Relaxed point defects in Sr3Al2O5F2 (I4/mmm)

Each is one defect in a periodic cell, named by the atoms that it adds and removes. Nearby atoms may have rearranged, and its site needn't be the most stable one. Unless it was free, the lattice is the bulk crystal's, which may come from another functional.

One interstitial Cu atom (Al18CuF18O45Sr27, charge +1), loosely relaxed in r2SCAN:
109
Lattice="11.1869 0 0 0 11.1869 0 5.5935 5.5935 10.7157" pbc="T T T"
Sr 0.012 0.011 0.003
Sr 3.718 0.011 0.003
O 1.866 1.861 0.002
O 5.602 1.865 0.003
O 9.314 1.864 0.003
Sr 0.015 3.714 0.003
Sr 3.716 3.715 0.002
O 1.864 5.601 0.003
O 1.864 9.314 0.004
Cu 7.459 7.452 1.662
Al 1.865 1.862 1.803
Al 5.595 1.864 1.799
Al 9.32 1.863 1.798
Al 1.865 5.594 1.798
Al 5.572 5.571 1.783
Al 9.345 5.57 1.784
Al 1.864 9.319 1.798
Al 5.574 9.34 1.785
Al 9.341 9.341 1.785
O 3.732 1.862 2.093
O 7.458 1.864 2.096
O 11.184 1.862 2.091
O 1.865 3.73 2.091
O 5.589 3.731 2.088
O 9.327 3.729 2.088
O 3.731 5.59 2.087
O 11.186 5.59 2.088
O 1.863 7.457 2.096
O 3.732 9.323 2.085
O 11.183 9.324 2.086
O 1.865 11.182 2.094
O 5.594 11.183 2.085
O 9.323 11.183 2.086
O 7.459 5.538 2.173
O 5.544 7.456 2.181
O 9.374 7.456 2.18
O 7.458 9.369 2.184
Sr 3.731 3.73 3.721
Sr 7.458 3.705 3.749
Sr 11.187 3.729 3.719
Sr 3.704 7.456 3.749
Sr 3.734 11.183 3.72
Sr 11.184 11.183 3.72
Sr 11.211 7.456 3.751
Sr 7.457 11.21 3.751
Sr 7.458 7.463 4.146
F 13.052 5.595 4.423
F 13.051 9.317 4.423
F 9.32 13.049 4.423
F 5.597 13.051 4.423
F 13.051 13.051 4.373
F 5.659 5.653 4.525
F 9.259 5.654 4.525
F 5.65 9.263 4.525
F 9.265 9.262 4.525
F 3.745 3.742 6.259
F 7.459 3.719 6.294
F 11.172 3.743 6.258
F 3.723 7.454 6.292
F 11.196 7.453 6.293
F 3.742 11.172 6.259
F 7.458 11.193 6.292
F 11.177 11.173 6.26
F 7.46 7.459 6.531
Sr 13.054 13.051 6.841
Sr 5.586 5.586 7.023
Sr 9.332 5.584 7.022
Sr 13.052 5.614 6.963
Sr 5.588 9.328 7.022
Sr 9.331 9.33 7.02
Sr 13.052 9.297 6.961
Sr 5.616 13.05 6.962
Sr 9.299 13.05 6.962
O 13.052 11.178 8.529
O 11.182 13.05 8.527
O 14.923 13.049 8.529
O 13.052 14.92 8.528
O 7.46 5.583 8.646
O 11.192 5.594 8.625
O 14.912 5.594 8.624
O 5.586 7.457 8.649
O 9.333 7.457 8.647
O 13.052 7.457 8.629
O 7.46 9.331 8.649
O 11.192 9.319 8.622
O 14.912 9.319 8.623
O 5.596 11.19 8.622
O 9.321 11.191 8.622
O 7.458 13.051 8.629
O 5.596 14.91 8.624
O 9.322 14.91 8.626
Al 7.459 7.456 8.908
Al 11.192 7.457 8.924
Al 14.913 7.456 8.923
Al 7.458 11.191 8.923
Al 11.16 11.159 8.874
Al 14.945 11.158 8.875
Al 7.458 14.911 8.924
Al 11.161 14.941 8.875
Al 14.943 14.942 8.875
Sr 13.053 13.05 10.086
Sr 13.052 5.601 10.708
Sr 13.051 9.315 10.711
O 11.219 11.22 10.692
O 14.885 11.219 10.693
Sr 9.315 13.05 10.709
Sr 5.601 13.051 10.709
O 11.224 14.878 10.693
O 14.88 14.88 10.693

One interstitial Cu atom (Al18CuF18O45Sr27, charge +3), loosely relaxed in r2SCAN:
109
Lattice="11.1869 0 0 0 11.1869 0 5.5935 5.5935 10.7157" pbc="T T T"
Al 5.525 5.525 1.714
Al 9.403 5.533 1.721
Al 5.533 9.402 1.72
Al 9.394 9.395 1.724
Al 1.868 1.868 1.791
Al 5.624 1.873 1.783
Al 9.306 1.876 1.785
Al 1.873 5.624 1.783
Al 1.876 9.306 1.784
Cu 7.455 7.455 1.993
O 3.756 1.867 2.076
O 7.467 1.876 2.117
O 11.167 1.868 2.086
O 1.868 3.756 2.077
O 5.637 3.759 2.087
O 9.29 3.768 2.087
O 3.759 5.638 2.088
O 11.172 5.647 2.082
O 7.452 5.662 2.077
O 1.877 7.467 2.116
O 5.663 7.457 2.075
O 9.247 7.457 2.113
O 7.461 9.247 2.113
O 3.766 9.291 2.086
O 11.164 9.281 2.079
O 1.867 11.168 2.087
O 5.647 11.171 2.082
O 9.282 11.165 2.078
Sr 3.726 3.725 3.72
Sr 11.2 3.732 3.721
Sr 3.732 11.2 3.721
Sr 11.191 11.193 3.723
Sr 7.463 3.719 3.777
Sr 3.721 7.464 3.776
Sr 11.228 7.464 3.776
Sr 7.465 11.227 3.777
F 13.061 13.061 4.346
F 13.059 5.62 4.401
F 13.059 9.304 4.401
F 5.618 13.059 4.401
F 9.305 13.059 4.402
F 5.729 5.729 4.518
F 9.216 5.707 4.514
Sr 7.488 7.484 4.481
F 5.711 9.215 4.514
F 9.236 9.236 4.511
F 3.763 3.762 6.249
F 7.457 3.744 6.292
F 11.174 3.754 6.252
F 3.747 7.456 6.292
F 11.175 7.458 6.287
F 3.756 11.171 6.252
F 7.458 11.176 6.287
F 11.181 11.178 6.256
F 7.466 7.464 6.733
Sr 13.057 13.056 6.84
Sr 13.061 5.617 6.945
Sr 13.06 9.311 6.944
Sr 5.617 13.06 6.944
Sr 9.312 13.06 6.944
Sr 5.574 5.573 7.036
Sr 9.354 5.577 7.038
Sr 5.579 9.353 7.036
Sr 9.35 9.351 7.039
O 13.057 11.193 8.538
O 11.195 13.057 8.537
O 14.918 13.056 8.531
O 13.058 14.917 8.531
O 11.208 5.6 8.618
O 14.91 5.595 8.63
O 13.061 7.465 8.616
O 11.204 9.327 8.612
O 14.914 9.332 8.622
O 5.601 11.207 8.619
O 9.328 11.204 8.611
O 7.466 13.06 8.616
O 5.596 14.909 8.628
O 9.333 14.913 8.621
O 7.463 5.581 8.658
O 5.581 7.463 8.658
O 9.346 7.463 8.666
O 7.464 9.345 8.665
Al 11.173 11.173 8.849
Al 7.462 7.461 8.881
Al 11.2 7.464 8.906
Al 14.919 7.464 8.91
Al 7.465 11.198 8.906
Al 14.943 11.178 8.854
Al 7.465 14.919 8.909
Al 11.178 14.942 8.853
Al 14.938 14.937 8.856
Sr 13.055 13.054 10.147
Sr 13.061 5.624 10.613
Sr 13.06 9.311 10.611
Sr 5.625 13.06 10.612
Sr 9.311 13.06 10.61
Sr 5.625 5.624 10.662
Sr 9.302 5.63 10.66
O 7.458 7.458 10.708
O 11.221 7.468 10.71
O 14.901 7.47 10.712
Sr 5.631 9.303 10.661
Sr 9.297 9.296 10.66
O 7.47 11.22 10.709
O 11.217 11.218 10.664
O 14.892 11.237 10.671
O 7.469 14.901 10.712
O 11.236 14.892 10.67
O 14.876 14.874 10.675

One interstitial Cu atom (Al18CuF18O45Sr27, charge -1), loosely relaxed in r2SCAN:
109
Lattice="11.1869 0 0 0 11.1869 0 5.5935 5.5935 10.7157" pbc="T T T"
Sr 11.148 7.452 0.018
O 1.819 9.316 -0.001
O 9.327 9.315 0.027
Sr 11.151 11.181 0.017
Al 5.558 1.876 1.738
Al 5.559 5.565 1.725
Al 5.549 9.316 1.745
Al 1.848 1.867 1.764
Al 9.291 1.869 1.766
Al 1.848 5.573 1.765
Al 9.294 5.571 1.77
Al 1.855 9.316 1.801
Al 9.274 9.312 1.848
O 3.705 1.872 2.044
O 7.418 1.878 2.039
O 11.167 1.876 2.049
O 3.707 5.569 2.032
O 7.418 5.561 2.027
O 5.548 7.429 2.022
O 3.713 9.314 2.025
O 7.383 9.316 1.988
O 5.547 11.2 2.032
O 1.845 3.718 2.067
O 5.561 3.721 2.051
O 9.295 3.718 2.069
O 11.168 5.562 2.056
O 1.854 7.436 2.07
O 9.295 7.418 2.073
O 11.184 9.317 2.135
O 1.852 11.194 2.076
O 9.292 11.21 2.071
Sr 3.706 3.724 3.702
Sr 7.422 3.722 3.698
Sr 11.163 3.719 3.708
Sr 3.734 7.431 3.698
Sr 7.336 7.379 3.686
Sr 11.234 7.366 3.741
Sr 3.727 11.194 3.702
Sr 7.335 11.246 3.692
Sr 11.233 11.254 3.75
F 5.543 5.544 4.416
F 9.25 5.493 4.385
F 13.086 5.54 4.391
F 5.512 9.312 4.381
Cu 9.224 9.305 4.401
F 13.446 9.313 4.363
F 5.542 13.083 4.413
F 9.286 13.117 4.406
F 13.051 13.073 4.424
F 11.161 9.302 5.343
F 7.398 3.715 6.248
F 3.715 3.717 6.251
F 11.177 3.712 6.267
F 11.185 6.984 6.266
F 7.331 7.343 6.299
F 3.749 7.398 6.262
F 3.742 11.229 6.261
F 7.341 11.29 6.298
F 11.18 11.52 6.448
Sr 9.278 5.562 6.948
Sr 5.584 9.315 6.943
Sr 13.046 9.321 6.904
Sr 13.051 5.542 6.966
Sr 5.559 5.571 6.975
Sr 5.56 13.057 6.973
Sr 9.279 13.068 6.96
Sr 13.047 13.083 6.979
Sr 9.301 9.323 7.079
O 7.423 5.579 8.625
O 11.163 5.567 8.64
O 14.898 5.578 8.636
O 5.564 7.449 8.603
O 9.297 7.437 8.597
O 13.034 7.443 8.565
O 7.418 9.314 8.62
O 11.183 9.311 8.57
O 14.904 9.312 8.589
O 5.564 11.179 8.6
O 9.287 11.196 8.612
O 13.043 11.188 8.584
O 7.421 13.054 8.629
O 14.9 13.051 8.633
O 5.564 14.91 8.62
O 9.28 14.911 8.604
O 13.041 14.909 8.641
O 11.163 13.074 8.654
Al 11.179 11.21 8.845
Al 7.418 7.435 8.893
Al 11.179 7.425 8.872
Al 14.891 7.447 8.886
Al 7.414 11.195 8.895
Al 14.895 11.181 8.89
Al 7.418 14.911 8.919
Al 11.157 14.912 8.908
Al 14.902 14.908 8.944
Sr 13.023 9.322 10.646
Sr 9.296 5.582 10.681
O 7.436 7.453 10.688
O 11.166 7.468 10.666
O 14.88 7.466 10.684
Sr 9.3 9.322 10.674
Sr 16.754 9.312 10.679
O 7.422 11.176 10.689
O 11.166 11.16 10.652
O 14.896 11.163 10.688
Sr 9.301 13.043 10.679
Sr 13.028 13.053 10.7
O 11.136 14.915 10.684
Sr 13.027 16.758 10.702

One interstitial Cu atom (Al18CuF18O45Sr27, charge -3), loosely relaxed in r2SCAN:
109
Lattice="11.1869 0 0 0 11.1869 0 5.5935 5.5935 10.7157" pbc="T T T"
Sr 0.019 3.783 0.018
O 5.587 5.641 0.018
Sr 3.759 7.487 0.007
Sr 11.188 7.47 0.03
O 5.595 9.327 0.005
Sr 7.49 3.775 0.067
O 9.33 5.604 0.065
Sr 7.497 7.477 0.065
Al 1.871 1.901 1.741
Al 5.61 1.899 1.768
Al 9.36 1.883 1.783
Al 1.906 5.627 1.78
Al 5.59 5.611 1.837
Al 1.899 9.359 1.769
Al 5.586 9.39 1.796
Al 9.354 9.39 1.764
Al 9.351 5.647 1.941
O 3.73 1.894 2.036
O 5.595 3.732 2.029
O 1.888 3.752 2.043
O 11.264 5.641 2.004
O 9.345 7.564 1.993
O 7.462 9.409 2.039
O 1.889 11.227 2.016
O 5.591 11.249 2.007
O 9.358 11.223 2.02
O 7.48 1.888 2.078
O 11.221 1.897 2.083
O 9.342 3.721 2.074
O 3.738 5.617 2.097
O 7.433 5.644 2.083
O 1.907 7.504 2.069
O 5.562 7.514 2.087
O 3.738 9.379 2.102
O 11.231 9.376 2.052
Sr 3.71 3.717 3.711
Sr 11.25 7.553 3.707
Sr 7.347 7.655 3.731
Sr 7.488 11.247 3.706
Sr 11.231 11.22 3.704
Sr 3.73 11.253 3.705
Sr 7.448 3.738 3.771
Sr 11.21 3.775 3.76
Sr 3.737 7.483 3.777
F 5.493 5.298 4.246
F 5.606 9.743 4.296
F 13.115 5.614 4.386
F 13.068 9.437 4.416
F 9.414 9.528 4.376
F 9.367 12.706 4.372
F 5.547 13.035 4.39
F 13.121 13.013 4.427
Cu 9.162 5.915 4.533
F 9.335 3.778 5.418
F 5.58 7.525 5.38
F 7.046 3.621 6.33
F 3.719 3.683 6.285
F 11.654 3.717 6.31
F 3.294 7.522 6.289
F 3.714 11.234 6.263
F 7.446 11.239 6.286
F 11.288 11.22 6.27
F 11.338 7.563 6.356
Sr 5.662 5.617 6.877
Sr 9.382 9.309 6.948
Sr 5.62 9.366 6.939
Sr 9.35 13.066 6.926
Sr 13.077 5.622 6.975
Sr 13.056 9.378 6.999
Sr 5.557 13.036 6.991
Sr 13.109 13.056 6.999
Sr 9.418 5.571 7.144
O 14.945 5.625 8.581
O 5.603 7.488 8.573
O 7.492 9.373 8.609
O 11.215 9.366 8.642
O 14.943 9.359 8.618
O 9.358 11.212 8.603
O 7.475 13.062 8.584
O 11.226 13.066 8.604
O 9.36 14.887 8.642
O 7.484 5.579 8.663
O 11.256 5.604 8.686
O 9.385 7.49 8.698
O 13.078 7.499 8.686
O 5.61 11.211 8.681
O 13.077 11.209 8.683
O 14.934 13.06 8.667
O 5.598 14.919 8.676
O 13.098 14.928 8.686
Al 7.482 7.492 8.832
Al 11.244 7.504 8.934
Al 14.936 7.491 8.898
Al 7.491 11.219 8.904
Al 11.209 11.221 8.937
Al 7.457 14.903 8.905
Al 11.245 14.907 8.936
Al 14.945 14.948 8.921
Al 14.935 11.202 8.981
Sr 5.629 5.622 10.646
Sr 9.338 5.635 10.699
Sr 13.072 5.628 10.705
O 7.45 7.502 10.66
O 11.223 7.501 10.708
O 14.967 7.487 10.697
Sr 9.344 9.344 10.682
O 7.529 11.231 10.696
O 7.499 14.908 10.698
O 14.944 14.986 10.698

One interstitial Cu atom (Al18CuF18O45Sr27, charge -2, atomic moments summing to 0.4 μB), loosely relaxed in r2SCAN:
109
Lattice="11.1869 0 0 0 11.1869 0 5.5935 5.5935 10.7157" pbc="T T T"
Sr 7.442 7.459 0
Sr 11.145 7.452 0.035
O 9.323 9.329 0.043
Sr 7.44 11.16 0.018
Sr 11.148 11.169 0.045
Al 5.556 1.874 1.735
Al 5.559 5.57 1.72
Al 9.295 5.558 1.748
Al 5.548 9.312 1.749
Al 1.845 1.861 1.759
Al 9.292 1.873 1.765
Al 1.845 5.579 1.756
Al 1.854 9.311 1.797
Al 9.274 9.301 1.894
O 3.702 1.875 2.038
O 7.414 1.887 2.036
O 11.171 1.876 2.049
O 5.551 3.723 2.035
O 9.297 3.719 2.047
O 3.705 5.568 2.026
O 7.415 5.554 2.022
O 11.172 5.557 2.044
O 5.549 7.426 2.015
O 9.289 7.39 1.968
O 3.713 9.31 2.022
O 7.375 9.315 1.992
O 5.539 11.201 2.016
O 1.847 3.718 2.052
O 1.852 7.435 2.067
O 11.193 9.32 2.119
O 1.858 11.191 2.07
O 9.289 11.223 2.052
Sr 3.705 3.725 3.69
Sr 7.422 3.731 3.687
Sr 11.162 3.728 3.701
Sr 3.735 7.428 3.69
Sr 7.375 7.391 3.691
Sr 3.734 11.196 3.693
Sr 7.329 11.269 3.719
Sr 11.173 7.387 3.754
Sr 11.197 11.251 3.785
F 5.53 5.527 4.42
F 9.262 5.455 4.383
F 13.097 5.515 4.403
F 2.316 9.317 4.388
F 5.493 9.311 4.379
F 5.515 13.114 4.416
F 13.068 13.092 4.424
F 9.29 13.269 4.39
Cu 9.2 9.411 4.465
F 11.228 9.292 5.339
F 3.711 3.722 6.25
F 7.38 3.722 6.248
F 11.203 3.712 6.272
F 11.205 6.987 6.308
F 7.287 7.329 6.315
F 3.75 7.378 6.262
F 3.726 11.249 6.272
F 7.159 11.322 6.349
F 11.282 11.514 6.485
Sr 9.282 5.56 6.943
Sr 5.59 9.314 6.938
Sr 13.049 9.32 6.907
Sr 9.287 13.019 6.922
Sr 13.057 5.538 6.977
Sr 5.555 5.566 6.983
Sr 9.33 9.302 7.045
Sr 5.534 13.074 6.987
Sr 13.067 13.092 6.994
O 7.427 5.572 8.616
O 11.164 5.557 8.643
O 14.901 5.578 8.641
O 5.565 7.445 8.61
O 9.299 7.422 8.599
O 13.037 7.438 8.573
O 7.425 9.309 8.605
O 11.187 9.303 8.576
O 14.906 9.304 8.568
O 5.556 11.176 8.62
O 9.291 11.188 8.59
O 13.051 11.182 8.596
O 7.425 13.053 8.613
O 11.164 13.071 8.648
O 5.564 14.911 8.636
O 9.284 14.9 8.583
O 14.9 13.053 8.661
O 13.044 14.91 8.656
Al 11.185 11.207 8.835
Al 7.419 7.428 8.884
Al 11.182 7.414 8.87
Al 14.894 7.445 8.887
Al 7.412 11.194 8.875
Al 14.897 11.171 8.892
Al 7.425 14.904 8.913
Al 11.156 14.905 8.908
Al 14.903 14.913 8.966
Sr 13.02 9.312 10.642
O 11.159 11.157 10.645
Sr 9.299 5.582 10.679
O 7.436 7.445 10.681
O 11.162 7.465 10.663
O 14.885 7.472 10.682
Sr 5.575 9.31 10.67
Sr 9.293 9.319 10.657
O 14.891 11.122 10.675
O 7.432 11.177 10.676
Sr 9.3 13.038 10.667
O 7.429 14.908 10.708
O 11.128 14.909 10.685

One interstitial Cu atom (Al18CuF18O45Sr27, charge +2, atomic moments summing to 1 μB), loosely relaxed in r2SCAN:
109
Lattice="11.1869 0 0 0 11.1869 0 5.5935 5.5935 10.7157" pbc="T T T"
Al 5.546 5.546 1.736
Al 9.381 5.55 1.74
Al 5.55 9.381 1.74
Al 9.376 9.376 1.744
Al 1.869 1.869 1.787
Al 5.613 1.873 1.787
Al 9.317 1.872 1.788
Al 1.873 5.613 1.787
Al 1.873 9.317 1.788
Cu 7.457 7.458 1.929
O 3.744 1.869 2.072
O 7.466 1.875 2.101
O 11.181 1.869 2.08
O 1.869 3.745 2.073
O 5.611 3.746 2.086
O 9.317 3.75 2.084
O 3.747 5.611 2.086
O 7.46 5.604 2.084
O 11.184 5.618 2.08
O 1.875 7.466 2.1
O 5.603 7.462 2.083
O 9.311 7.46 2.113
O 3.75 9.318 2.084
O 7.461 9.312 2.111
O 11.179 9.311 2.079
O 1.868 11.182 2.079
O 5.618 11.183 2.081
O 9.311 11.179 2.078
Sr 3.728 3.727 3.707
Sr 7.464 3.723 3.739
Sr 11.2 3.731 3.708
Sr 3.724 7.464 3.739
Sr 11.218 7.464 3.739
Sr 3.731 11.2 3.708
Sr 7.464 11.216 3.739
Sr 11.196 11.195 3.709
F 13.057 5.609 4.406
Sr 7.48 7.478 4.372
F 13.057 9.316 4.405
F 5.608 13.057 4.406
F 9.317 13.056 4.405
F 13.061 13.061 4.363
F 5.715 5.715 4.528
F 9.224 5.7 4.526
F 5.701 9.223 4.526
F 9.238 9.239 4.526
F 7.461 3.735 6.281
F 3.757 3.756 6.251
F 11.177 3.75 6.253
F 3.737 7.46 6.28
F 11.188 7.459 6.278
F 3.752 11.174 6.252
F 7.46 11.188 6.278
F 11.183 11.181 6.255
F 7.468 7.467 6.679
Sr 13.061 5.62 6.949
Sr 13.06 9.308 6.948
Sr 5.62 13.059 6.949
Sr 9.309 13.059 6.948
Sr 13.057 13.056 6.851
Sr 5.575 5.575 7.034
Sr 9.354 5.575 7.034
Sr 5.576 9.353 7.034
Sr 9.353 9.352 7.035
O 13.057 11.192 8.54
O 11.194 13.057 8.54
O 14.92 13.057 8.536
O 13.058 14.919 8.536
O 7.464 5.583 8.649
O 11.206 5.6 8.618
O 14.912 5.597 8.626
O 5.584 7.464 8.649
O 13.061 7.465 8.619
O 11.204 9.327 8.613
O 14.913 9.33 8.621
O 5.601 11.205 8.619
O 9.328 11.203 8.613
O 7.465 13.06 8.619
O 5.598 14.911 8.625
O 9.331 14.912 8.621
O 9.346 7.464 8.655
O 7.465 9.345 8.654
Al 7.464 7.463 8.884
Al 11.201 7.464 8.912
Al 14.918 7.464 8.913
Al 7.465 11.201 8.912
Al 11.172 11.171 8.858
Al 14.944 11.174 8.861
Al 7.465 14.918 8.914
Al 11.175 14.943 8.861
Al 14.941 14.939 8.864
Sr 13.056 13.055 10.148
Sr 5.621 5.621 10.687
Sr 9.307 5.625 10.686
Sr 13.06 5.618 10.658
O 7.46 7.46 10.703
O 11.213 7.467 10.71
O 14.908 7.467 10.711
Sr 5.625 9.306 10.686
Sr 9.303 9.303 10.684
Sr 13.059 9.315 10.658
O 7.468 11.212 10.71
O 11.216 11.215 10.67
O 14.896 11.228 10.674
Sr 5.619 13.059 10.658
Sr 9.315 13.058 10.658
O 7.467 14.908 10.712
O 11.228 14.896 10.673
O 14.885 14.883 10.677

One interstitial Cu atom (Al36CuF36O90Sr54, atomic moments summing to 0.6 μB), relaxed in r2SCAN:
217
Lattice="-9.3224 -1.8645 -10.7157 -1.8645 -9.3224 10.7157 -5.5935 9.3224 10.7157" pbc="T T T"
Sr -9.319 -1.865 -10.704
Sr -9.199 -1.751 -6.951
F -11.207 0.067 -6.297
F -9.591 -3.732 -5.489
F -9.286 -5.957 -4.379
F -5.576 -1.829 -4.425
F -9.324 1.896 -4.439
F -9.28 -1.537 -4.334
Sr -7.495 -3.728 -3.785
Sr -11.182 0.026 -3.735
Sr -7.452 0.037 -3.728
Sr -11.22 -3.729 -3.591
O -11.197 -5.612 -2.078
O -7.466 -5.603 -2.119
O -9.326 -3.733 -2.112
O -5.608 -3.73 -2.114
O -7.463 -1.859 -2.107
O -3.736 -1.867 -2.081
O -11.196 -1.845 -2.078
O -5.597 0.007 -2.081
O -11.189 1.883 -2.097
O -7.459 1.886 -2.093
O -13.058 3.738 -2.085
O -9.327 -7.489 -2.041
O -9.325 0.029 -2.038
Al -9.319 -5.623 -1.81
Al -5.608 -1.865 -1.812
Al -9.317 -1.84 -1.817
Al -13.051 1.874 -1.797
Al -9.325 1.883 -1.794
Sr -11.188 -7.467 0.001
O -9.325 -5.589 -0.01
Sr -11.191 -3.729 0.018
Sr -7.473 -3.734 -0.038
Sr -3.752 -3.733 -0.018
O -9.324 -1.877 -0.013
O -5.61 -1.871 -0.01
O -1.862 -1.868 0.021
Sr -11.177 0.004 -0.013
Sr -7.469 0.008 -0.016
Sr -3.755 -0.001 -0.013
O -13.04 1.866 -0.003
O -9.321 1.897 0.001
O -5.607 1.881 -0.009
Sr -11.182 3.742 0.004
O -13.071 5.596 0.018
Al -9.305 -9.315 1.792
Al -9.324 -5.598 1.786
Al -5.622 -5.614 1.763
Al -13.05 -1.862 1.799
Al -9.326 -1.868 1.783
Al -5.625 -1.868 1.786
Al -1.872 -1.867 1.804
Al -13.028 1.849 1.788
Al -9.32 1.874 1.793
Al -5.619 1.886 1.777
Al -1.87 1.868 1.825
Al -13.034 5.593 1.824
Al -9.309 5.598 1.786
O -11.181 -9.307 2.078
O -9.322 -7.458 2.082
O -11.189 -5.592 2.09
O -7.469 -5.605 2.086
O -13.052 -3.728 2.092
O -9.334 -3.734 2.083
O -5.63 -3.743 2.057
O -11.185 -1.869 2.089
O -7.473 -1.867 2.088
O -3.758 -1.867 2.095
O -13.044 -0.004 2.099
O -9.324 0 2.069
O -5.629 0.011 2.06
O -11.174 1.861 2.089
O -7.465 1.876 2.095
O -3.749 1.882 2.076
O -13.025 3.719 2.088
O -9.309 3.738 2.091
O -5.599 3.74 2.089
O -11.165 5.596 2.051
O -13.028 7.464 2.098
O -1.871 -0.004 2.19
O -14.912 5.591 2.166
Sr -7.456 -7.461 3.731
Sr -11.186 -7.435 3.732
Sr -3.87 -3.839 3.717
Sr -11.193 -3.727 3.733
Sr -7.491 -3.736 3.723
Sr -11.18 -0.004 3.729
Sr -7.49 0.001 3.724
Sr -3.87 0.102 3.721
Sr -11.139 3.733 3.735
Sr -7.453 3.74 3.734
Sr -3.737 3.753 3.735
Sr -11.137 7.457 3.735
Sr -14.792 3.611 3.76
Cu -1.941 -1.869 4.297
F -9.284 -9.282 4.427
F -13.051 -5.584 4.437
F -9.329 -5.588 4.436
F -5.621 -5.623 4.442
F -13.051 -1.872 4.437
F -9.327 -1.868 4.435
F -5.678 -1.867 4.418
F -13.007 1.821 4.421
F -9.311 1.856 4.436
F -5.621 1.891 4.441
F -12.738 5.594 4.392
F -9.291 5.601 4.439
F -3.74 -7.471 6.281
F -7.451 -7.45 6.282
F -3.778 -3.786 6.299
F -11.198 -3.726 6.278
F -7.459 -3.729 6.272
F -14.923 -0.038 6.285
F -11.179 -0.019 6.276
F -7.461 0.011 6.276
F -3.779 0.052 6.297
F -11.164 3.701 6.292
F -7.462 3.738 6.282
F -3.745 3.75 6.281
F -7.461 7.461 6.281
Sr -5.596 -9.322 6.985
Sr -13.056 -5.58 6.988
Sr -9.32 -5.584 6.978
Sr -5.594 -5.607 6.994
Sr -1.866 -5.623 6.986
Sr -13.056 -1.874 6.987
Sr -9.318 -1.865 6.981
Sr -5.591 -1.863 6.981
Sr -13.05 1.822 6.984
Sr -9.319 1.866 6.985
Sr -5.602 1.882 6.994
Sr -9.328 5.6 6.982
Sr -5.6 5.599 6.987
O -3.74 -9.332 8.635
O -5.596 -7.464 8.637
O -1.873 -7.477 8.64
O -11.186 -5.581 8.614
O -7.456 -5.589 8.619
O -13.055 -3.726 8.641
O -9.315 -3.725 8.616
O -5.595 -3.733 8.623
O -14.922 -1.874 8.627
O -11.18 -1.869 8.613
O -7.451 -1.862 8.619
O -13.05 -0.02 8.629
O -9.317 -0.003 8.62
O -5.599 0.011 8.623
O -11.185 1.854 8.619
O -7.462 1.875 8.64
O -3.735 1.879 8.631
O -9.327 3.735 8.625
O -5.599 3.742 8.637
O -7.465 5.6 8.628
O -5.601 7.456 8.633
O -3.735 -5.611 8.655
O -3.754 -1.864 8.671
Al -3.735 -7.472 8.939
Al -7.462 -7.449 8.914
Al -14.923 -3.728 8.932
Al -11.182 -3.724 8.912
Al -7.454 -3.727 8.915
Al -3.743 -3.748 8.934
Al -14.918 -0.017 8.928
Al -11.182 -0.008 8.913
Al -7.457 0.004 8.918
Al -3.744 0.021 8.929
Al -11.201 3.725 8.89
Al -7.463 3.741 8.928
Al -7.463 7.456 8.93
O -3.737 -7.488 10.741
Sr -9.321 -5.58 10.702
Sr -5.595 -5.597 10.722
O -11.164 -3.725 10.707
O -7.454 -3.724 10.713
O -3.737 -3.737 10.726
Sr -13.044 -1.872 10.719
Sr -9.315 -1.864 10.711
Sr -5.59 -1.863 10.714
O -14.911 -0.025 10.721
O -11.178 -0.008 10.708
O -7.456 -0.002 10.715
O -3.737 0.013 10.721
Sr -13.056 1.851 10.693
Sr -9.326 1.867 10.705
Sr -5.597 1.874 10.724
O -11.207 3.722 10.689
O -7.463 3.756 10.731
Sr -5.584 5.59 10.724
Al -7.459 -3.721 12.51
Al -3.733 -3.73 12.518
Al -11.181 -0.001 12.503
Al -7.457 0 12.51
Al -7.462 3.722 12.532
O -3.736 -5.592 12.818
O -9.316 -3.722 12.807
O -5.596 -3.724 12.812
O -11.169 -1.862 12.799
O -7.453 -1.86 12.808
O -13.041 0.001 12.8
O -9.319 -0.002 12.804
O -5.593 0 12.813
O -11.189 1.859 12.795
O -7.458 1.862 12.807
O -9.342 3.712 12.776
O -5.584 3.708 12.786
O -7.461 5.593 12.902
Sr -9.311 -1.863 14.449
Sr -5.593 -1.863 14.45
Sr -9.328 1.842 14.445
Sr -5.596 1.843 14.451
F -7.487 3.653 15.129
F -7.456 -3.722 15.158
F -11.169 0 15.153
F -7.458 -0.01 15.158
F -5.599 -1.866 16.993
Sr -7.468 -0.009 17.707
